Relaxed point defects in Cs2Zn3Te4 (Ibam)

Each is one defect in a periodic cell, named by the atoms that it adds and removes. Nearby atoms may have rearranged, and its site needn't be the most stable one. Unless it was free, the lattice is the bulk crystal's, which may come from another functional.

Zn in place of one Te atom (Cs12Te23Zn19, charge -4), loosely relaxed in r2SCAN:
54
Lattice="0 12.7364 0 9.6732 6.3682 -7.7041 -9.6732 6.3682 -7.7041" pbc="T T T"
Zn 1.402 17.444 -13.703
Te -1.9 14.4 -13.052
Te 1.804 11.029 -12.965
Te -1.584 20.804 -13.043
Zn 2.999 17.978 -11.992
Zn 1.389 15.908 -11.797
Zn 0.266 18.439 -11.767
Zn -3.365 12.754 -11.663
Zn -3.357 22.106 -11.67
Zn -0.043 9.653 -11.545
Zn 3.322 12.819 -11.491
Zn -3.079 16.121 -11.432
Zn 3.264 22.095 -11.394
Te -1.875 11.055 -10.141
Te -5.104 20.796 -10.095
Te 4.837 11.083 -9.989
Te -4.783 14.312 -9.979
Te 5.144 17.424 -9.973
Te -1.696 17.596 -9.867
Te 1.464 20.898 -9.918
Te 1.826 14.111 -9.822
Cs 1.684 17.474 -8.1
Cs -1.497 14.29 -7.932
Cs 4.702 7.91 -7.755
Cs -1.738 7.964 -7.771
Cs -4.951 11.09 -7.685
Cs 4.973 14.303 -7.662
Cs -4.775 17.435 -7.673
Cs -8.132 7.861 -7.56
Cs 1.501 11.104 -7.586
Cs 7.909 11.19 -7.535
Cs -7.993 14.288 -7.521
Cs 8.168 17.584 -7.492
Te -4.829 7.79 -5.47
Te -1.377 4.655 -5.38
Te 4.744 4.757 -5.43
Te -1.78 11.085 -5.379
Te 1.701 14.368 -5.395
Te 1.443 7.997 -5.323
Te 4.658 11.006 -5.279
Te -4.625 14.392 -5.223
Zn 3.099 3.43 -3.864
Zn -3.397 9.277 -3.916
Zn -0.063 9.761 -3.86
Zn 3.166 12.71 -3.874
Zn -3.13 3.415 -3.816
Zn -0.031 6.347 -3.812
Zn 3.206 9.275 -3.789
Zn 0.036 15.691 -3.825
Zn -3.108 12.721 -3.726
Te -1.509 8.039 -2.363
Te 1.42 4.713 -2.279
Te 1.697 11.05 -2.33
Te -1.648 14.398 -2.261

Zn in place of one Te atom (Cs12Te23Zn19, charge +3, atomic moments summing to 0.5 μB), relaxed in r2SCAN:
54
Lattice="0 12.7364 0 9.6732 6.3682 -7.7041 -9.6732 6.3682 -7.7041" pbc="T T T"
Te 1.822 11.099 -13.205
Te -1.417 20.761 -13.174
Te -1.69 14.411 -13.131
Zn -0.014 9.893 -11.839
Zn -3.282 16.139 -11.678
Zn 3.212 22.151 -11.686
Zn -3.164 12.686 -11.604
Zn 3.204 12.784 -11.641
Zn 3.254 16.23 -11.551
Zn 3.289 18.812 -11.564
Zn -3.224 22.035 -11.601
Zn -0.23 15.32 -11.255
Zn -0.419 19.352 -11.307
Te 1.644 20.481 -10.179
Te -1.637 10.981 -10.121
Te 4.544 11.068 -10.075
Te -4.621 14.379 -10.134
Te 1.845 14.49 -10.065
Te -1.469 17.36 -10.108
Te -4.955 20.715 -10.123
Te 5.058 17.477 -9.905
Cs -4.896 11.145 -7.987
Cs -7.958 14.3 -7.955
Cs -8.168 7.871 -7.941
Cs 7.838 11.204 -7.785
Cs -4.738 17.496 -7.824
Cs 8.242 17.563 -7.75
Cs -1.805 7.893 -7.609
Cs 4.697 7.905 -7.57
Cs 1.456 11.137 -7.645
Cs -1.539 14.224 -7.586
Cs 4.919 14.279 -7.631
Cs 1.686 17.521 -7.558
Te -1.585 4.642 -5.365
Te 5.019 4.673 -5.368
Te 1.376 7.993 -5.375
Te -5.136 8.169 -5.446
Te 4.649 11.048 -5.44
Te -1.821 11.063 -5.379
Te -4.912 14.104 -5.384
Te 1.736 14.396 -5.361
Zn 3.215 3.402 -3.863
Zn -0.098 6.348 -3.858
Zn -3.285 9.309 -3.94
Zn 3.211 9.261 -3.922
Zn -0.045 9.769 -3.884
Zn 3.215 12.707 -3.913
Zn -0.02 15.676 -3.872
Zn -3.122 12.732 -3.829
Zn -3.204 3.544 -3.658
Te 1.408 4.69 -2.361
Te -1.578 8.043 -2.393
Te 1.769 11.027 -2.427
Te -1.822 14.435 -2.338

Zn in place of one Te atom (Cs12Te23Zn19, charge +1, atomic moments summing to 0.5 μB), relaxed in r2SCAN:
54
Lattice="0 12.7364 0 9.6732 6.3682 -7.7041 -9.6732 6.3682 -7.7041" pbc="T T T"
Te 1.784 11.054 -13.103
Te -1.711 14.42 -13.114
Te -1.465 20.848 -13.149
Zn 2.364 18.406 -12.372
Zn 0.09 19.222 -11.771
Zn 3.254 12.734 -11.653
Zn 3.348 16.257 -11.653
Zn 0.001 9.804 -11.589
Zn -3.217 12.739 -11.568
Zn -3.233 16.204 -11.64
Zn -3.234 22.072 -11.59
Zn 3.176 22.083 -11.502
Zn -0.197 15.36 -11.252
Te -1.35 17.489 -10.26
Te -1.743 11.084 -10.072
Te 4.657 11.097 -10.063
Te -4.623 14.452 -10.077
Te 1.889 14.471 -10.114
Te -4.97 20.736 -10.089
Te 1.417 20.812 -9.983
Te 5.093 17.371 -9.916
Cs -8.149 7.879 -7.755
Cs -4.922 11.151 -7.842
Cs -7.97 14.337 -7.842
Cs -1.742 7.898 -7.712
Cs 4.685 7.91 -7.715
Cs 1.459 11.207 -7.677
Cs 7.912 11.214 -7.694
Cs -4.717 17.503 -7.709
Cs 1.711 17.547 -7.718
Cs 8.227 17.563 -7.714
Cs -1.553 14.261 -7.608
Cs 4.962 14.289 -7.645
Te -1.528 4.63 -5.362
Te -4.992 8.042 -5.445
Te 4.646 11.046 -5.43
Te -1.8 11.058 -5.371
Te 1.762 14.427 -5.365
Te 4.962 4.74 -5.344
Te 1.425 7.978 -5.348
Te -4.936 14.153 -5.286
Zn -3.248 9.285 -3.881
Zn 3.215 9.281 -3.884
Zn -0.03 9.761 -3.877
Zn 3.226 12.728 -3.897
Zn -3.267 3.395 -3.782
Zn 3.216 3.424 -3.832
Zn -0.055 6.321 -3.834
Zn -3.238 12.669 -3.8
Zn -0.016 15.659 -3.845
Te -1.502 8.004 -2.368
Te 1.767 11.057 -2.397
Te -1.807 14.396 -2.353
Te 1.422 4.67 -2.3

Zn in place of one Te atom (Cs12Te23Zn19, charge -1, atomic moments summing to 0.4 μB), relaxed in r2SCAN:
54
Lattice="0 12.7364 0 9.6732 6.3682 -7.7041 -9.6732 6.3682 -7.7041" pbc="T T T"
Te -1.642 21.032 -13.159
Te 1.803 11.078 -13.053
Te -1.79 14.307 -13.068
Zn 1.398 17.526 -12.787
Zn 0.032 19.307 -12.062
Zn 3.072 16.049 -11.829
Zn 0.25 15.544 -11.728
Zn -0.052 9.862 -11.577
Zn -3.306 12.731 -11.567
Zn 3.287 12.695 -11.487
Zn -3.112 16.132 -11.549
Zn 3.257 22.074 -11.526
Zn -3.361 22.168 -11.534
Te -1.232 17.471 -10.299
Te 4.969 17.375 -10.114
Te 1.413 20.819 -10.139
Te 4.767 11.041 -9.995
Te -1.825 11.097 -10.024
Te 1.796 14.228 -9.955
Te -4.658 14.432 -10
Te -5.045 20.798 -10.004
Cs 1.747 17.529 -7.867
Cs -1.683 7.887 -7.79
Cs -1.452 14.335 -7.785
Cs -4.665 17.531 -7.754
Cs 8.121 17.628 -7.802
Cs 4.705 7.898 -7.724
Cs 1.504 11.113 -7.667
Cs 4.922 14.314 -7.722
Cs -4.961 11.159 -7.557
Cs -7.961 14.33 -7.647
Cs -8.167 7.936 -7.536
Cs 7.952 11.229 -7.478
Te -1.399 4.693 -5.366
Te -4.894 7.875 -5.379
Te -1.75 11.052 -5.361
Te -4.648 14.413 -5.352
Te 4.803 4.776 -5.335
Te 1.474 7.992 -5.309
Te 4.695 11.055 -5.313
Te 1.753 14.407 -5.349
Zn -3.182 3.426 -3.852
Zn -3.247 9.275 -3.864
Zn 3.134 3.441 -3.786
Zn -0.002 6.345 -3.785
Zn 3.239 9.309 -3.816
Zn 0.002 9.773 -3.842
Zn -3.22 12.71 -3.82
Zn 3.22 12.745 -3.84
Zn 0.004 15.668 -3.818
Te -1.46 8.028 -2.325
Te 1.761 11.077 -2.327
Te -1.758 14.405 -2.322
Te 1.396 4.677 -2.196

Zn in place of one Te atom (Cs12Te23Zn19, charge -3, atomic moments summing to 0.4 μB), relaxed in r2SCAN:
54
Lattice="0 12.7364 0 9.6732 6.3682 -7.7041 -9.6732 6.3682 -7.7041" pbc="T T T"
Zn 1.572 17.725 -13.403
Te -1.573 20.803 -13.061
Te 1.811 11.047 -12.998
Te -1.777 14.457 -12.976
Zn 3.289 16.583 -12.191
Zn 0.037 18.677 -11.8
Zn 0.766 16.003 -11.746
Zn -0.016 9.67 -11.565
Zn -3.279 12.766 -11.634
Zn -3.325 22.073 -11.601
Zn 3.273 22.043 -11.471
Zn 3.226 12.821 -11.427
Zn -3.115 16.181 -11.44
Te -1.83 11.04 -10.11
Te 1.475 20.747 -10.059
Te 4.786 11.059 -10.004
Te -4.758 14.366 -10.021
Te 5.068 17.406 -10.045
Te -5.102 20.804 -10.048
Te -1.682 17.647 -9.877
Te 1.699 14.155 -9.824
Cs 1.699 17.485 -7.952
Cs -4.915 11.185 -7.764
Cs -1.527 14.315 -7.829
Cs 4.739 7.914 -7.709
Cs -1.722 7.992 -7.72
Cs 1.486 11.056 -7.679
Cs 4.945 14.29 -7.7
Cs -7.965 14.366 -7.66
Cs -4.802 17.509 -7.677
Cs 7.996 11.186 -7.556
Cs 8.182 17.611 -7.572
Cs -8.141 8.034 -7.498
Te -1.405 4.683 -5.364
Te 4.834 4.746 -5.395
Te -4.857 7.87 -5.362
Te -1.753 11.083 -5.368
Te 1.709 14.384 -5.386
Te 1.449 7.997 -5.329
Te 4.656 11.048 -5.306
Te -4.611 14.398 -5.305
Zn 3.129 3.435 -3.866
Zn -3.26 9.282 -3.854
Zn -0.016 9.789 -3.858
Zn 3.172 12.743 -3.865
Zn -3.162 3.412 -3.829
Zn -0.018 6.346 -3.809
Zn 3.211 9.31 -3.82
Zn -3.173 12.722 -3.771
Zn 0.017 15.68 -3.828
Te 1.431 4.71 -2.297
Te -1.439 8.051 -2.32
Te 1.712 11.098 -2.333
Te -1.689 14.391 -2.28

Zn in place of one Cs atom (Cs11Te24Zn19, charge +1), relaxed in r2SCAN:
54
Lattice="0 12.7364 0 9.6732 6.3682 -7.7041 -9.6732 6.3682 -7.7041" pbc="T T T"
Te 1.797 16.649 -13.695
Te -1.868 14.334 -13.161
Te 1.727 11.057 -13.144
Te -1.672 20.851 -12.961
Zn 0.146 15.381 -11.865
Zn -3.224 16.148 -11.652
Zn -0.017 9.865 -11.588
Zn 3.264 15.974 -11.59
Zn 3.189 22.064 -11.646
Zn 3.159 12.574 -11.516
Zn -3.258 12.761 -11.538
Zn -3.321 9.467 -11.332
Zn -0.367 19.403 -11.299
Te -1.201 17.23 -10.286
Te 4.887 17.44 -10.165
Te 1.77 14.301 -10.097
Te -4.7 14.484 -10.102
Te 1.455 20.763 -10.085
Te 4.635 10.979 -10.008
Te -1.72 11.138 -10.007
Te -5.315 8.159 -9.69
Cs -4.783 11.544 -7.874
Cs -4.761 17.468 -7.862
Cs 8.258 17.699 -7.783
Cs -1.707 7.903 -7.706
Cs 7.929 11.074 -7.71
Cs -8.048 14.233 -7.681
Cs 4.935 14.308 -7.747
Cs 1.725 17.534 -7.674
Cs 4.663 7.917 -7.641
Cs 1.501 11.186 -7.639
Cs -1.455 14.343 -7.643
Zn -6.304 8.555 -7.183
Te -4.739 14.432 -5.452
Te -1.508 4.702 -5.405
Te 1.419 8.042 -5.405
Te -1.821 11.062 -5.423
Te -4.746 7.623 -5.308
Te 1.737 14.423 -5.301
Te 4.922 4.661 -5.247
Te 4.656 11.222 -5.245
Zn -3.272 3.419 -3.888
Zn -0.071 6.391 -3.892
Zn -3.233 9.385 -3.871
Zn 3.155 9.356 -3.888
Zn -0.06 9.775 -3.892
Zn -3.291 12.769 -3.943
Zn 3.052 3.504 -3.783
Zn -0.082 15.705 -3.827
Zn 3.027 12.748 -3.722
Te -1.531 8.048 -2.362
Te -1.866 14.386 -2.401
Te 1.308 4.766 -2.324
Te 1.674 11.001 -2.32

One Cs vacancy (Cs31Te64Zn48, charge -1), relaxed in r2SCAN:
143
Lattice="-12.8976 12.7364 0 12.8976 12.7364 0 0 12.7364 -15.4082" pbc="T T T"
Cs -4.702 33.408 -15.407
Te -4.997 17.43 -13.062
Te -7.906 20.78 -13.072
Te -1.445 20.769 -13.066
Te 4.993 20.763 -13.066
Te -4.683 23.812 -13.064
Te 1.774 23.807 -13.077
Te 8.23 23.812 -13.067
Te -1.77 27.142 -13.08
Te 4.676 27.147 -13.077
Te -5.001 30.172 -13.069
Te 1.455 30.173 -13.077
Te -1.442 33.524 -13.07
Te -1.789 14.401 -13.018
Te 1.448 17.435 -13.037
Te -11.115 23.812 -13.022
Te -8.216 27.142 -13.025
Zn 0.013 15.671 -11.567
Zn 3.23 16.168 -11.552
Zn -6.454 19.107 -11.564
Zn -9.685 22.044 -11.554
Zn -3.222 22.042 -11.561
Zn 3.229 22.044 -11.558
Zn 9.678 22.045 -11.56
Zn -6.455 22.535 -11.556
Zn -0.001 22.54 -11.56
Zn 6.452 22.539 -11.566
Zn -3.22 25.475 -11.553
Zn 3.23 25.473 -11.559
Zn 0.001 28.409 -11.562
Zn 6.451 28.41 -11.553
Zn -3.224 28.906 -11.563
Zn 3.225 28.906 -11.559
Zn 0.004 31.852 -11.557
Zn 0.009 9.802 -11.54
Zn -3.237 12.746 -11.521
Zn 3.221 12.749 -11.526
Zn -3.217 16.163 -11.543
Zn 0.024 19.104 -11.539
Zn 6.447 19.1 -11.544
Zn -6.446 28.401 -11.543
Te -1.446 30.174 -10.054
Te -1.777 11.056 -10.023
Te -4.702 14.409 -10.014
Te 1.767 14.415 -10.02
Te -7.906 17.44 -10.047
Te -1.456 17.446 -10.021
Te 5.006 17.444 -10.021
Te -11.441 20.755 -10.024
Te -4.994 20.773 -10.046
Te 1.457 20.8 -10.031
Te 7.905 20.774 -10.047
Te -8.212 23.794 -10.025
Te -1.768 23.809 -10.044
Te 4.682 23.81 -10.047
Te -4.652 27.147 -10.031
Te 1.775 27.139 -10.049
Cs 1.487 11.189 -7.719
Cs -7.936 14.292 -7.686
Cs -1.481 14.293 -7.722
Cs 4.964 14.291 -7.719
Cs -11.159 17.553 -7.686
Cs -4.706 17.557 -7.705
Cs 1.74 17.554 -7.721
Cs 8.192 17.555 -7.702
Cs -8.186 20.655 -7.702
Cs -1.74 20.653 -7.712
Cs 4.712 20.656 -7.705
Cs 11.158 20.654 -7.696
Cs -4.966 23.919 -7.711
Cs 1.486 23.926 -7.69
Cs 7.932 23.92 -7.699
Cs -1.481 27.031 -7.686
Te 1.455 8.06 -5.376
Te -1.774 11.074 -5.363
Te 4.679 11.074 -5.36
Te -4.658 14.413 -5.378
Te 1.772 14.405 -5.362
Te 8.193 14.403 -5.393
Te -7.896 17.441 -5.385
Te -1.45 17.432 -5.353
Te 4.99 17.44 -5.361
Te 11.436 17.445 -5.385
Te -4.994 20.773 -5.364
Te 1.454 20.751 -5.383
Te 7.903 20.77 -5.364
Te -1.781 23.793 -5.385
Te 4.686 23.795 -5.383
Te 1.766 27.151 -5.384
Zn 0.021 6.365 -3.871
Zn 3.227 9.307 -3.852
Zn -6.455 9.797 -3.854
Zn -0.001 9.803 -3.85
Zn -3.23 12.741 -3.858
Zn 3.219 12.736 -3.851
Zn -6.447 15.666 -3.863
Zn 6.452 15.673 -3.856
Zn -9.671 16.172 -3.852
Zn 9.677 16.16 -3.864
Zn -6.451 19.099 -3.865
Zn 0 19.11 -3.851
Zn -3.222 22.043 -3.852
Zn 3.212 22.046 -3.858
Zn 0.008 22.539 -3.872
Zn -3.24 25.479 -3.881
Zn 3.214 25.484 -3.878
Zn -3.225 9.304 -3.847
Zn 6.451 9.799 -3.845
Zn 0.001 15.669 -3.846
Zn -3.227 16.167 -3.844
Zn 3.224 16.169 -3.849
Zn 6.45 19.105 -3.844
Zn 0.012 28.408 -3.839
Te 1.447 4.702 -2.368
Te -8.219 14.405 -2.385
Te 11.11 14.4 -2.389
Te 1.781 23.808 -2.384
Te -1.443 8.035 -2.345
Te 4.992 8.027 -2.342
Te -4.686 11.077 -2.347
Te 1.773 11.066 -2.33
Te 8.23 11.069 -2.341
Te -1.77 14.402 -2.329
Te 4.678 14.405 -2.336
Te -5 17.44 -2.341
Te 1.454 17.436 -2.332
Te 7.904 17.43 -2.344
Te -1.439 20.791 -2.339
Te 4.993 20.78 -2.341
Cs -1.615 4.697 -0.001
Cs 4.585 4.693 -0.001
Cs -4.698 7.916 0
Cs 1.735 7.901 0
Cs -1.492 11.173 0
Cs 4.964 11.179 -0.001
Cs -8.049 11.281 -0.001
Cs -4.984 14.298 -0.001
Cs 1.49 14.298 -0.001
Cs 7.956 14.296 -0.001
Cs -1.736 17.548 -0.002
Cs 4.713 17.551 -0.002
Cs 1.744 20.678 0
Cs -1.3 24.101 0.001
